Relaxed surfaces of Sr2Ir3O8 (C2/m)

Miller indices refer to the conventional cell with roughly a = 11.4 Å, b = 6.5 Å, c = 5.5 Å, beta = 111.0°. A slab's termination, or an adsorbate's site, needn't be the most stable one. Unless it was free, the lattice is the bulk crystal's, which may come from another functional.

A (100) slab (12 Ir, 32 O and 8 Sr atoms), relaxed in HSE06+D4 with the first 26 atoms held:
52
Lattice="1.3635 8.1993 0 -8.3649 0 0 0 0 25.3795" pbc="T T F"
Sr -1.143 1.59 6.916
Sr -4.644 5.69 6.916
O -3.267 3.987 7.612
O -6.768 8.087 7.612
O -0.404 3.579 7.718
O -3.905 7.679 7.718
O -3.162 1.187 7.843
O -5.942 2.266 7.814
O -6.663 5.286 7.843
O -1.078 6.366 7.814
Ir -6.559 0.531 8.733
Ir -1.695 4.631 8.733
Ir -4.141 2.635 8.766
Ir -7.115 3.635 8.8
Ir 0.723 6.735 8.766
Ir -2.251 7.735 8.8
O -7.625 1.937 9.737
O -2.761 6.037 9.737
O -4.818 0.968 9.761
O -2.465 3.16 9.779
O -5.391 3.747 9.826
O 0.046 5.068 9.761
O -5.966 7.26 9.779
O -0.527 7.847 9.826
Sr -1.244 1.594 11.163
Sr -4.745 5.693 11.163
Sr -5.93 2.032 11.704
Sr -1.066 6.132 11.704
O -5.28 3.99 13.018
O -0.415 8.09 13.018
O -4.729 0.448 13.074
O -7.913 1.663 13.112
O -2.364 2.653 13.092
O 0.135 4.548 13.074
O -3.049 5.763 13.112
O -5.865 6.752 13.092
Ir -3.56 4.08 14.042
Ir 1.304 8.18 14.042
Ir -3.029 0.981 14.072
Ir -0.614 3.082 14.1
Ir -6.53 5.08 14.072
Ir -4.115 7.182 14.1
O -1.228 1.352 15.013
O -4.027 2.437 14.975
O -4.729 5.451 15.013
O 0.838 6.536 14.975
O -6.767 0.031 15.105
O -1.903 4.13 15.105
O -7.371 3.718 15.194
O -2.507 7.818 15.194
Sr -6.024 2.008 15.908
Sr -1.16 6.108 15.908

A (100) slab with CO added as an adsorbate (1 C, 12 Ir, 33 O and 8 Sr atoms), relaxed in HSE06+D4 with the first 26 atoms held:
54
Lattice="1.3635 8.1993 0 -8.3649 0 0 0 0 25.3795" pbc="T T F"
Sr -1.143 1.59 6.916
Sr -4.644 5.69 6.916
O -3.267 3.987 7.612
O -6.768 8.087 7.612
O -0.404 3.579 7.718
O -3.905 7.679 7.718
O -3.162 1.187 7.843
O -5.942 2.266 7.814
O -6.663 5.286 7.843
O -1.078 6.366 7.814
Ir -6.559 0.531 8.733
Ir -1.695 4.631 8.733
Ir -4.141 2.635 8.766
Ir -7.115 3.635 8.8
Ir 0.723 6.735 8.766
Ir -2.251 7.735 8.8
O -7.625 1.937 9.737
O -2.761 6.037 9.737
O -4.818 0.968 9.761
O -2.465 3.16 9.779
O -5.391 3.747 9.826
O 0.046 5.068 9.761
O -5.966 7.26 9.779
O -0.527 7.847 9.826
Sr -1.244 1.594 11.163
Sr -4.745 5.693 11.163
Sr -5.934 2.037 11.706
Sr -1.06 6.126 11.707
O -5.273 3.997 13.013
O -0.416 8.086 13.013
O -4.732 0.439 13.057
O -7.919 1.636 13.106
O -2.369 2.66 13.079
O 0.161 4.525 13.056
O -3.049 5.769 13.108
O -5.873 6.743 13.105
Ir -3.552 4.081 14.033
Ir -3.033 0.98 14.058
Ir -0.607 3.068 14.084
Ir -6.535 5.066 14.081
Ir -4.118 7.191 14.097
Ir 1.295 8.164 14.052
O -1.239 1.352 15.004
O -4.031 2.437 14.955
O -4.719 5.455 15.018
O 0.809 6.515 14.983
O -6.77 0.032 15.112
O -1.884 4.134 15.084
O -7.351 3.667 15.167
O -2.51 7.83 15.186
Sr -5.994 1.999 15.981
Sr -1.212 6.111 15.969
C -3.992 5.03 17.14
O -4.741 4.262 17.515

A (111) slab (12 Ir, 32 O and 8 Sr atoms), relaxed in r2SCAN+rVV10:
52
Lattice="6.5189 0 0 1.5449 8.1965 0 0 0 28.913" pbc="T T F"
O 5.644 1.825 8.232
O 7.16 4.39 8.699
O 6.926 7.048 8.72
O 3.041 0.36 8.916
Ir 5.467 3.554 9.049
Sr 2.875 6.855 8.995
O 4.643 5.291 9.417
Ir 4.823 0.562 9.467
Sr 1.798 2.352 9.7
O 4.213 2.436 10.074
Ir 6.488 5.685 10.12
O 0.137 0.659 10.323
O 1.796 5.965 11.044
O 6.148 7.423 11.116
O 6.197 4.699 11.9
Ir 1.485 7.802 12.001
O 1.942 2.938 12.066
Sr 4.562 2.935 12.404
O 1.72 0.047 12.631
Ir 1.49 4.774 12.73
O 6.185 1.27 13.087
Sr 4.968 6.593 13.153
O 3.308 4.877 13.525
O 7.535 6.555 13.463
Ir 1.484 1.775 13.597
O 3.347 2.11 14.45
O 1.248 3.646 14.452
Ir 3.111 3.981 15.304
O 1.287 0.878 15.376
O 5.124 7.398 15.439
Sr 7.691 7.359 15.749
O 4.93 4.486 15.815
Ir 3.106 0.982 16.172
O 2.875 5.709 16.271
Sr 6.552 2.821 16.497
O 2.653 2.818 16.835
Ir 4.655 6.15 16.901
O 4.917 1.058 17.002
O 6.511 6.53 17.786
O 4.344 7.988 17.858
O 4.458 5.098 18.579
Ir 4.626 0.071 18.781
O 6.9 3.319 18.827
Sr 2.797 3.404 19.201
Ir 6.291 5.194 19.435
O 6.472 0.465 19.482
Ir 5.647 2.202 19.853
Sr 3.266 7.097 19.907
O 1.554 5.397 19.985
O 3.954 1.367 20.202
O 5.734 6.905 20.182
O 5.47 3.931 20.67

A (110) slab (12 Ir, 32 O and 8 Sr atoms), relaxed in r2SCAN+rVV10:
52
Lattice="6.9634 0 0 -1.7715 9.4226 0 0 0 25.358" pbc="T T F"
O 6.109 3.931 7.691
O 1.742 8.642 7.691
O 2.042 3.817 8.256
O 4.638 8.528 8.256
Sr 3.623 1.779 8.357
Sr -0.744 6.49 8.357
Ir 0.32 2.965 8.65
Ir 2.916 7.676 8.649
O 5.855 1.676 9.338
O 1.488 6.388 9.338
O 1.439 1.29 9.415
O 4.035 6.002 9.415
Ir 6.847 0.049 9.936
Ir 2.48 4.76 9.936
O 0.951 3.496 10.498
O 3.547 8.207 10.498
O 3.434 3.115 10.563
O -0.934 7.826 10.563
Ir 1.97 1.943 11.328
Ir 4.566 6.654 11.328
Sr 5.632 2.99 11.499
Sr 1.265 7.701 11.499
O 0.281 0.993 11.669
O 2.877 5.704 11.669
O 3.162 0.614 12.121
O 5.758 5.326 12.121
O 2.211 2.528 13.237
O 4.807 7.239 13.237
O 5.092 2.15 13.689
O 0.725 6.861 13.689
Sr 6.704 0.152 13.859
Sr 2.337 4.863 13.859
Ir 3.403 1.199 14.03
Ir -0.965 5.911 14.03
O 1.939 0.028 14.795
O 4.535 4.739 14.795
O 0.054 4.358 14.86
O 2.65 9.069 14.86
Ir 5.489 3.094 15.422
Ir 1.122 7.805 15.422
O 3.934 1.852 15.943
O -0.433 6.563 15.943
O 6.481 1.466 16.02
O 2.114 6.177 16.02
Ir 5.053 0.178 16.708
Ir 0.686 4.889 16.709
Sr 1.75 1.364 17.001
Sr 4.346 6.075 17.001
O 5.927 4.037 17.102
O 1.559 8.748 17.102
O 1.86 3.922 17.667
O 4.456 8.634 17.667

A (100) slab (12 Ir, 32 O and 8 Sr atoms), relaxed in r2SCAN+rVV10:
52
Lattice="8.3408 0 0 1.3587 8.1848 0 0 0 25.3081" pbc="T T F"
Sr 7.221 1.592 8.146
Sr 3.73 5.684 8.146
O 5.101 3.979 8.839
O 1.61 8.072 8.839
O 7.953 3.582 8.945
O 4.461 7.674 8.945
O 2.431 2.266 9.041
O 7.28 6.358 9.041
O 5.206 1.189 9.075
O 1.715 5.282 9.075
Ir 1.814 0.535 9.963
Ir 4.227 2.634 9.996
Ir 1.26 3.633 10.029
Ir 6.664 4.627 9.963
Ir 9.076 6.727 9.996
Ir 6.11 7.726 10.029
O 3.553 0.97 10.993
O 0.743 1.937 10.96
O 5.893 3.164 11.014
O 8.402 5.062 10.993
O 5.593 6.029 10.96
O 2.402 7.256 11.014
O 2.978 3.745 11.055
O 7.828 7.837 11.055
Sr 7.112 1.594 12.38
Sr 3.621 5.686 12.38
Sr 2.436 2.045 12.928
Sr 7.286 6.137 12.928
O 3.655 0.475 14.294
O 0.464 1.702 14.348
O 5.996 2.669 14.315
O 3.079 3.986 14.253
O 8.505 4.567 14.294
O 5.314 5.794 14.348
O 2.505 6.761 14.315
O 7.929 8.079 14.253
Ir 8.288 0.005 15.279
Ir 5.322 1.005 15.312
Ir 7.734 3.104 15.346
Ir 4.797 4.098 15.279
Ir 1.831 5.097 15.312
Ir 4.243 7.196 15.346
O 4.342 2.449 16.233
O 9.192 6.542 16.233
O 7.118 1.373 16.267
O 3.627 5.466 16.267
O 1.596 0.057 16.363
O 6.446 4.149 16.363
O 0.956 3.752 16.469
O 5.806 7.844 16.469
Sr 2.327 2.047 17.162
Sr 7.177 6.139 17.162

A (31-1) slab (12 Ir, 32 O and 8 Sr atoms), relaxed in r2SCAN+rVV10:
52
Lattice="6.9634 0 0 -0.1811 8.3388 0 0 0 27.0709" pbc="T T F"
O 3.328 2.211 7.773
O 6.166 1.362 7.865
Ir 5.029 2.892 8.165
O 6.509 4.147 8.431
O 4.192 4.734 8.446
Sr 2.784 0.159 8.933
Sr 1.865 3.805 8.935
Ir 5.693 5.827 9.02
O 0.43 7.193 9.304
O 4.81 7.576 9.47
Ir 6.462 0.575 9.616
O 5.179 2.087 9.928
O 1.14 1.715 10.05
O 6.183 5.57 10.897
O 2.09 5.039 10.974
Ir 0.884 6.617 11.231
O 2.318 7.977 11.374
O 6.738 8.328 11.56
Sr 5.402 3.493 11.921
Ir 1.538 1.279 11.969
Sr 4.533 7.219 12.018
O 3.188 2.462 12.392
O 0.675 2.975 12.611
Ir 2.201 4.242 12.757
O 1.089 5.864 13.03
O 3.913 5.191 13.182
O 1.865 0.84 13.888
O 4.69 0.167 14.041
Ir 3.577 1.788 14.314
O 5.102 3.056 14.459
O 2.589 3.569 14.679
Sr 0.376 2.537 15.148
Ir 4.239 4.751 15.102
Sr 1.063 7.151 15.054
O 5.821 6.041 15.511
O 3.278 6.392 15.697
Ir 4.713 7.753 15.84
O 3.687 0.992 16.096
O 6.557 0.462 16.175
O 4.636 4.316 17.02
O 0.597 3.942 17.143
Ir 6.278 5.455 17.455
O 0.785 6.791 17.6
O 5.165 7.176 17.768
Ir 0.084 0.202 18.052
Sr 3.913 2.224 18.136
Sr 2.993 5.872 18.138
O 1.586 1.295 18.623
O 6.232 1.882 18.644
Ir 0.748 3.137 18.903
O 6.574 4.668 19.205
O 2.448 3.82 19.296

A (51-1) slab (18 Ir, 48 O and 12 Sr atoms), relaxed in r2SCAN+rVV10:
78
Lattice="8.2968 0 0 3.1436 10.2787 0 0 0 28.2557" pbc="T T F"
O 3.435 6.789 7.757
O 6.354 6.972 7.928
Sr 5.482 9.079 8.365
O 4.267 3.993 8.474
Ir 4.854 5.712 8.452
O 9.073 8.273 8.788
Ir 7.863 6.565 9.04
O 6.738 4.967 9.09
O 3.384 9.456 9.203
Ir 2.608 7.629 9.347
O 9.693 5.994 9.662
O 3.733 0.089 9.762
Sr 2.182 3.737 9.803
O 4.564 7.123 9.798
Sr 5.929 2.907 10.053
O 6.512 0.628 10.29
Ir 8.454 9.372 10.421
O 7.57 7.631 10.623
O 1.142 1.712 10.782
Ir 11.389 10.274 10.952
O 10.224 8.577 11.078
O 3.851 2.647 11.279
Ir 2.95 0.873 11.442
O 4.84 9.605 11.691
O 7.236 3.672 11.914
Sr 5.563 7.299 11.982
O 7.628 10.155 12.093
O 1.766 4.189 12.247
Sr 9.356 6.497 12.178
Ir 8.784 2.65 12.533
O 7.921 0.889 12.728
O 4.652 5.226 12.941
Ir 3.474 3.52 13.047
O 2.285 1.829 13.157
O 7.324 6.187 13.464
Ir 6.445 4.412 13.593
O 5.194 2.848 13.796
Sr 5.879 0.516 13.983
O 2.392 7.185 14.051
O 8.002 3.402 14.209
Sr 4.515 10.071 14.277
O 5.201 7.739 14.463
Ir 3.95 6.175 14.666
O 3.07 4.399 14.795
O 8.109 8.758 15.102
Ir 6.92 7.066 15.212
O 5.743 5.36 15.318
O 10.77 9.697 15.531
Ir 9.907 7.937 15.727
O 8.628 6.397 16.012
Sr 9.336 4.09 16.082
O 2.766 0.432 16.167
Sr 4.831 3.288 16.277
O 3.159 6.915 16.345
O 5.554 0.982 16.569
Ir 7.444 9.714 16.817
O 6.543 7.94 16.98
O 8.467 2.01 17.181
Ir 7.303 0.312 17.308
O 9.252 8.875 17.477
O 2.824 2.955 17.636
Ir 1.941 1.215 17.838
O 3.883 9.958 17.968
Sr 4.466 7.68 18.207
O 3.518 0.219 18.497
O 5.831 3.464 18.461
Sr 8.212 6.85 18.456
O 8.998 4.593 18.596
Ir 7.787 2.958 18.911
O 7.012 1.131 19.056
Ir 2.531 4.022 19.219
O 3.657 5.621 19.168
O 1.321 2.314 19.47
Ir 5.54 4.876 19.807
O 6.127 6.595 19.786
Sr 4.913 1.509 19.893
O 4.04 3.616 20.331
O 6.959 3.799 20.501

A (31-3) slab (18 Ir, 48 O and 12 Sr atoms), relaxed in r2SCAN+rVV10:
78
Lattice="10.6364 0 0 -4.7716 9.89 0 0 0 25.4099" pbc="T T F"
O 1.418 6.132 7.208
O -3.378 7.317 7.985
Sr 3.47 1.079 8.301
O 4.604 3.114 8.307
Ir 0.865 7.265 8.422
O 4.701 7.162 8.516
O 6.966 4.326 8.594
Ir 6.105 8.638 8.74
Sr 2.994 4.82 8.894
O 1.536 2.572 8.992
Ir 6.177 6.081 9.014
O -0.01 9.031 9.016
O 9.96 0.377 9.135
O 6.798 1.309 9.253
O -3.053 9.795 9.382
Ir 5.929 2.988 9.637
Sr -1.524 4.448 9.608
O -0.139 6.487 9.896
O 1.988 7.971 9.981
Ir 0.652 1.41 10.182
O 5.147 4.816 10.345
Ir 1.179 9.84 10.365
O 4.823 1.599 10.591
O 7.433 6.036 10.55
Sr -1.88 8.137 10.743
O -0.359 2.966 10.99
O 1.911 4.963 11.065
Sr 4.179 8.329 11.117
O 7.094 3.381 11.22
Ir 1.114 6.745 11.432
O -0.137 0.299 11.667
O 1.876 1.939 11.744
O 0.352 8.626 11.832
O 7.215 0.168 11.929
Ir 6.399 5.133 11.965
Ir 0.992 3.731 12.245
O 0.041 5.473 12.54
Sr 8.585 2.017 12.616
O 5.599 6.853 12.552
Sr 4.136 2.342 12.795
O 2.35 7.396 12.858
O -2.729 8.776 12.87
Ir 1.092 0.629 13.165
Ir 1.55 9.117 13.446
O 5.506 4.191 13.481
O 7.597 5.623 13.578
O 0.208 2.421 13.666
O 2.221 4.061 13.743
Ir 6.835 7.505 13.979
O 5.626 0.978 14.19
Sr 3.771 5.92 14.293
O 6.038 9.287 14.345
O 2.443 1.393 14.42
Sr -0.808 6.112 14.668
O 7.898 2.761 14.82
O 0.516 8.214 14.86
Ir 6.77 4.409 15.045
O 2.802 9.433 15.065
Ir 1.432 2.95 15.228
O 5.961 6.278 15.429
O -2.548 7.763 15.515
Ir 6.791 1.371 15.773
Sr -1.163 9.801 15.802
O 0.366 4.455 16.028
O 5.922 3.051 16.157
O 2.76 3.982 16.276
O 0.548 1.787 16.418
O 7.959 5.218 16.394
Ir 1.773 8.168 16.395
Sr 4.956 9.429 16.516
Ir 1.844 5.612 16.67
O 5.755 0.034 16.817
O 3.249 7.087 16.893
Ir 7.083 6.984 16.989
O 8.116 1.245 17.103
Sr -1.386 3.28 17.109
O 0.69 6.932 17.425
O 6.53 8.117 18.202

A (42-1) slab (30 Ir, 80 O and 20 Sr atoms), relaxed in r2SCAN+rVV10:
130
Lattice="6.9634 0 0 -2.1337 24.5691 0 0 0 27.1631" pbc="T T F"
O 0.142 0.361 8.143
Sr 6.292 7.126 8.064
O 0.952 2.946 8.278
O 1.437 8.623 8.252
Ir 1.828 1.119 8.414
O 0.865 24.159 8.427
O 3.276 2.457 8.456
Ir 2.378 4.201 8.616
O 3.973 5.684 8.589
O 1.369 5.928 8.606
Ir 2.764 7.408 8.658
O 4.395 8.515 8.711
Sr 5.608 2.173 8.95
Sr 4.469 23.181 9.757
Sr 1.757 10.699 9.916
O 4.371 12.899 10.047
O 5.304 16.691 10.231
O -0.859 19.333 10.181
O 1.985 0.663 10.301
O 1.483 18.776 10.287
Ir 1.172 23.722 10.297
O 5.959 6.849 10.426
Ir 0.002 17.506 10.425
Ir 0.628 20.563 10.432
O 2.309 21.992 10.372
O -0.286 22.363 10.439
O 4.94 0.368 10.463
O 2.891 4.39 10.495
O 5.793 3.906 10.616
Ir 4.548 5.427 10.561
O 3.42 7.13 10.553
Ir 4.917 8.546 10.633
O 1.118 15.926 10.591
O -0.448 9.818 10.696
Ir 5.468 11.662 10.707
O 0.248 12.56 10.74
O 3.967 10.281 10.814
Sr 3.792 18.509 10.929
Sr 1.164 6.168 11.21
Sr 4.635 14.818 11.732
Sr 2.221 2.507 11.917
O 0.169 17.257 12.319
O 1.122 20.798 12.303
O 4.182 23.263 12.271
O 1.646 23.602 12.322
Ir 5.331 0.417 12.424
Ir 2.76 21.862 12.395
O 4.891 5.115 12.515
O 1.58 10.832 12.472
Ir 1.374 15.673 12.482
O 3.061 16.786 12.547
O 3.972 20.308 12.509
O -0.008 1.686 12.572
Ir 5.981 3.504 12.571
O 5.317 8.577 12.587
O -0.878 11.329 12.631
O 2.392 13.887 12.648
O 4.45 2.205 12.656
Ir 0.083 9.526 12.7
Ir 0.734 12.632 12.663
O 0.762 4.429 12.757
O 1.234 7.946 12.816
O -0.119 14.432 12.832
Sr -0.557 22.649 12.979
Sr 3.775 10.451 13.299
Sr 0.478 19.043 13.866
Sr 4.811 6.845 14.187
O 4.371 15.062 14.333
O 3.02 21.548 14.35
O 5.625 0.496 14.409
O 1.937 2.72 14.511
O 1.861 15.607 14.517
Ir 3.519 16.862 14.503
O 5.131 18.165 14.535
Ir 4.17 19.968 14.465
Ir 0.406 1.42 14.595
O 6.395 3.239 14.594
O 1.191 12.708 14.618
O -1.063 20.917 14.578
Ir 1.056 4.508 14.742
O 0.281 9.186 14.657
Ir 2.879 13.822 14.683
O 2.673 18.662 14.693
O -0.638 24.379 14.651
O 2.607 5.892 14.843
Ir 1.493 7.632 14.771
O 4.083 12.237 14.846
O 0.071 6.231 14.895
O 3.131 8.696 14.863
Sr 4.166 2.418 15.249
Sr -0.383 14.677 15.433
Sr 3.09 23.326 15.956
Sr 0.46 10.986 16.236
O 4.004 16.934 16.425
O 0.286 19.212 16.352
O 0.594 1.018 16.55
Ir -1.216 17.831 16.458
O 4.701 19.676 16.47
Ir -0.664 20.948 16.532
O 3.135 13.568 16.574
O 0.834 22.363 16.613
Ir -0.295 24.067 16.604
O 3.496 0.534 16.671
O 1.448 4.557 16.703
O 4.539 7.131 16.726
Ir 3.625 8.931 16.734
Ir 4.251 11.988 16.74
O -1.706 22.645 16.739
O 1.943 7.502 16.794
O 4.403 4.263 16.865
Ir 3.081 5.772 16.869
O 2.77 10.718 16.878
O -1.051 12.803 16.934
O 5.112 10.162 16.984
O -0.119 16.594 17.118
Sr 2.496 18.795 17.249
Sr -0.216 6.312 17.408
Sr 0.778 2.752 18.215
O -0.142 20.979 18.454
Ir 1.49 22.085 18.508
Ir 4.009 0.723 18.551
O 2.885 23.565 18.561
O 0.28 23.81 18.577
O 3.11 2.468 18.709
O 3.388 5.335 18.739
Ir 4.558 3.805 18.751
O 5.435 1.978 18.888
O 2.817 20.871 18.914
O 6.244 4.564 19.022
Sr 4.925 22.367 19.101

A (31-2) slab (30 Ir, 80 O and 20 Sr atoms), relaxed in r2SCAN+rVV10 with the first 54 atoms held:
130
Lattice="10.9809 0 0 -1.8285 14.0349 0 0 0 28.8051" pbc="T T F"
Ir 5.536 2.273 12.067
Ir 4.622 9.291 12.067
O 7.205 6.35 12.371
O 6.29 13.368 12.371
Sr 1.725 1.506 12.485
Sr 0.81 8.523 12.485
O 0.652 3.671 12.701
Ir 9.185 6.347 12.677
O -0.263 10.689 12.701
Ir 8.271 13.365 12.677
O 7.396 2.177 12.793
O 6.482 9.194 12.793
O 0.225 6.178 13.131
O -0.689 13.196 13.131
O 5.402 0.641 13.339
O 4.488 7.659 13.339
O 9.213 4.643 13.676
O 8.298 11.66 13.676
Ir 7.424 0.472 13.792
O 4.976 3.148 13.768
Ir 6.509 7.49 13.792
O 4.062 10.166 13.768
Sr 3.903 5.314 13.984
Sr 2.988 12.331 13.984
O 9.404 0.469 14.099
O 8.489 7.487 14.099
Ir 0.091 4.546 14.403
Ir -0.823 11.564 14.403
O 2.674 1.606 14.706
O 1.76 8.623 14.706
Sr 7.261 3.779 14.821
Sr 6.347 10.796 14.821
Ir 4.654 1.603 15.013
O 6.188 5.944 15.037
Ir 3.74 8.62 15.013
O 5.274 12.962 15.037
O 1.951 4.45 15.129
O 1.037 11.468 15.129
O 6.676 1.434 15.466
O 5.761 8.452 15.466
O -0.043 2.914 15.674
O -0.957 9.932 15.674
O 3.768 6.916 16.012
O 2.853 13.933 16.012
Ir 1.979 2.745 16.128
O -0.469 5.422 16.104
Ir 1.065 9.763 16.128
O -1.383 12.439 16.104
Sr 10.353 0.57 16.32
Sr 9.439 7.587 16.32
O 3.959 2.743 16.434
O 3.045 9.76 16.434
Ir 5.627 6.82 16.738
Ir 4.713 13.837 16.738
O 6.206 8.429 7.838
O 8.486 6.716 8.533
O 9.425 0.206 8.585
Ir 7.908 8.627 8.694
O 3.617 9.89 8.832
O 9.781 8.897 8.858
O 7.277 10.517 9.05
Ir 5.562 9.698 9.185
O 3.413 12.581 9.223
O 4.174 5.592 9.29
Sr 2.868 7.659 9.38
Sr 3.924 0.397 9.744
Ir 9.822 7.187 9.801
Ir 8.866 13.986 9.766
O 1.746 4.165 9.994
Sr 6.446 6.163 10.044
O 0.913 11.131 9.999
Sr 5.646 13.203 10.032
Ir 2.842 11.109 10.238
O 0.76 6.936 10.324
O -0.119 13.921 10.44
Ir 3.659 4.227 10.465
O 5.067 8.288 10.454
O 6.045 1.173 10.617
O 4.863 10.882 10.79
O 9.849 5.369 10.984
O 9.065 12.394 11.033
O 5.586 3.978 11.071
O 3.663 2.395 11.305
Ir 0.891 5.236 11.416
O 2.749 9.442 11.363
Ir 0.109 12.216 11.416
O 10.448 0.895 11.493
Sr 8.363 10.113 11.469
O 9.541 7.956 11.569
Sr 9.369 3.06 11.704
O 2.109 12.34 11.667
O 2.818 5.257 11.828
O 7.431 10.854 16.977
O 8.14 3.77 17.138
Sr 0.88 13.05 17.101
O 0.709 8.154 17.236
O 1.63 1.18 17.312
Sr 1.886 5.998 17.336
Ir 10.14 3.895 17.389
O 7.5 6.668 17.442
Ir 9.358 10.874 17.389
O 6.587 13.715 17.5
O 4.663 12.133 17.734
O 1.185 3.716 17.772
O 0.4 10.742 17.822
O 5.386 5.228 18.015
O 6.032 0.902 18.188
Ir 6.59 11.883 18.34
O 10.369 2.189 18.365
O 5.182 7.822 18.352
O 9.49 9.174 18.481
Ir 7.407 5.001 18.567
Sr 4.603 2.907 18.772
O 9.336 4.979 18.806
Sr 3.804 9.947 18.761
O 8.503 11.946 18.811
Ir 1.383 2.124 19.04
Ir 0.427 8.923 19.004
Sr 8.154 1.678 19.061
Sr 7.382 8.451 19.425
O 6.075 10.517 19.515
O 6.836 3.529 19.582
Ir 4.688 6.412 19.62
O 2.972 5.594 19.754
O 0.468 7.213 19.947
O 6.633 6.22 19.973
Ir 2.342 7.483 20.111
O 2.652 1.869 20.22
O 1.763 9.394 20.272
O 4.043 7.68 20.967

A (53-1) slab (24 Ir, 64 O and 16 Sr atoms), relaxed in r2SCAN+rVV10:
104
Lattice="6.9634 0 0 -1.9526 16.6336 0 0 0 28.0774" pbc="T T F"
Sr -0.609 7.226 7.915
O 1.504 8.723 7.882
O 4.457 8.688 8.372
Ir 2.828 7.583 8.475
O 1.434 6.109 8.65
O 0.979 3.136 8.712
O 4.034 5.866 8.653
O 0.185 0.564 8.82
O 3.302 2.683 8.792
Ir 2.415 4.39 8.882
Ir 1.849 1.289 9.049
O 4.399 13.223 9.109
Sr 1.842 11.001 9.249
O 1.101 16.497 9.277
Sr 5.62 2.442 9.454
O 0.309 12.953 9.762
Ir 5.525 12.077 9.888
O -0.369 10.253 10.16
O 4.045 10.715 10.22
O 6.032 7.247 10.279
Ir 5.002 8.973 10.278
O 3.484 7.585 10.39
Sr 4.596 15.389 10.487
Ir 4.598 5.897 10.637
O 2.919 4.853 10.702
O 2.328 1.404 10.939
O 5.822 4.351 10.924
O 5.08 0.845 11.202
Sr 1.231 6.755 11.19
Ir 1.435 16.385 11.209
O 2.425 14.6 11.543
O -0.124 15.138 11.516
Ir 0.768 13.341 11.65
O 1.66 11.541 11.74
O -0.826 12.036 11.829
O 5.44 9.229 12.206
Ir 0.174 10.279 12.18
Sr 2.234 3.283 12.422
O 4.877 5.835 12.601
O 1.358 8.713 12.555
Sr 3.852 11.179 12.658
Ir 5.985 4.239 12.882
O 0.712 5.285 12.973
Ir 5.39 1.151 13.147
O 4.492 2.957 13.144
O 0.041 2.458 13.159
O 4.326 16.005 13.195
O 1.835 16.476 13.24
O 1.202 13.664 13.577
Ir 2.879 14.725 13.575
O 4.051 13.179 13.948
Sr -0.399 15.626 14
Sr 4.829 7.768 14.081
O 0.377 10.214 14.133
Ir 1.55 8.667 14.507
O 3.227 9.729 14.504
O 2.595 6.917 14.842
O 1.892 3.802 14.939
O 6.342 4.3 14.923
Ir 0.993 5.607 14.936
O 0.104 7.387 14.887
O 5.669 1.475 15.11
Ir 0.397 2.519 15.2
Sr 0.577 12.214 15.423
O 1.505 0.924 15.48
O 3.07 14.68 15.526
Sr 4.149 3.477 15.662
Ir 4.255 13.115 15.901
O -1.011 14.164 15.876
O 5.255 11.358 16.252
O 2.769 11.853 16.341
Ir 3.661 10.053 16.431
O 2.005 8.792 16.538
O 4.554 8.257 16.564
Sr 5.152 0.003 16.893
O 1.306 5.912 16.881
Ir 2.997 7.008 16.873
O 4.064 5.36 17.141
O 0.562 2.407 17.159
Ir 1.785 0.863 17.445
O 3.464 1.905 17.38
Sr -0.166 8.003 17.593
O 0.945 15.809 17.692
Ir -0.572 14.42 17.803
O -1.602 16.146 17.803
O 0.384 12.678 17.861
O 4.799 13.14 17.921
Ir -1.095 11.316 18.193
O 4.121 10.44 18.318
Sr 0.762 4.317 18.629
O 3.331 6.897 18.804
Sr 2.587 12.391 18.832
Ir 4.533 5.469 19.034
O 0.03 10.169 18.972
Ir 3.968 2.369 19.201
O 3.081 4.076 19.286
O 6.198 6.196 19.259
O 4.949 0.65 19.434
O 2.349 0.893 19.43
O 5.403 3.624 19.373
Ir 1.602 15.81 19.606
O -0.027 14.704 19.709
O 2.926 14.669 20.198
Sr 5.039 16.167 20.168
